Relaxed structures: V3Mo3RhGa

In V3Mo3RhGa, every Mo atom was replaced by Cr, Nb or W. Each began in the structure of V3Mo3RhGa, and the atoms and the lattice relaxed within its symmetry.

V3Mo3RhGa (R3), relaxed in r2SCAN (VASP):
{"group": "R3", "cell": {"a": 6.891, "c": 8.359}, "sites": [["Ga", "3a", 0, 0, 0.4934], ["Mo", "9b", 0.0856, 0.4165, 0.4182], ["Rh", "3a", 0, 0, 0.0134], ["V", "9b", 0.0045, 0.7469, 0.2462]]}

V3Mo3RhGa (R3), relaxed in PBEsol (GPAW):
{"group": "R3", "cell": {"a": 6.849, "c": 8.324}, "sites": [["Ga", "3a", 0, 0, 0.4938], ["Mo", "9b", 0.085, 0.4174, 0.4178], ["Rh", "3a", 0, 0, 0.0111], ["V", "9b", 0.0039, 0.7475, 0.2473]]}

V3Cr3RhGa (R3), relaxed in PBEsol (GPAW):
{"group": "R3", "cell": {"a": 6.581, "c": 8.032}, "sites": [["Cr", "9b", 0.0875, 0.416, 0.4167], ["Ga", "3a", 0, 0, 0.5011], ["Rh", "3a", 0, 0, 0.0011], ["V", "9b", 0.0799, 0.6675, 0.9159]]}

Nb3V3RhGa (R3), relaxed in PBEsol (GPAW):
{"group": "R3", "cell": {"a": 6.975, "c": 8.551}, "sites": [["Ga", "3a", 0, 0, 0.5057], ["Nb", "9b", 0.085, 0.4115, 0.9155], ["Rh", "3a", 0, 0, 0.9947], ["V", "9b", 0.0876, 0.6692, 0.4177]]}

V3W3RhGa (R3), relaxed in PBEsol (GPAW):
{"group": "R3", "cell": {"a": 6.872, "c": 8.367}, "sites": [["Ga", "3a", 0, 0, 0.4917], ["Rh", "3a", 0, 0, 0.0101], ["V", "9b", 0.0047, 0.748, 0.2483], ["W", "9b", 0.0022, 0.249, 0.7511]]}

V3Cr3RhGa (R3), held on the lattice of V3Mo3RhGa, spin-polarized, relaxed in r2SCAN (VASP) (doubtful):
{"group": "R3", "cell": {"a": 6.891, "c": 8.359}, "sites": [["Cr", "9b", 0.0867, 0.4104, 0.4169], ["Ga", "3a", 0, 0, 0.5026], ["Rh", "3a", 0, 0, 0.9977], ["V", "9b", 0.0843, 0.6768, 0.9164]]}

V3Cr3RhGa (R3), held on the lattice of V3Mo3RhGa, spin-polarized, relaxed in PBEsol (GPAW):
{"group": "R3", "cell": {"a": 6.849, "c": 8.324}, "sites": [["Cr", "9b", 0.0858, 0.4124, 0.4189], ["Ga", "3a", 0, 0, 0.503], ["Rh", "3a", 0, 0, 0.9987], ["V", "9b", 0.0818, 0.6727, 0.9139]]}
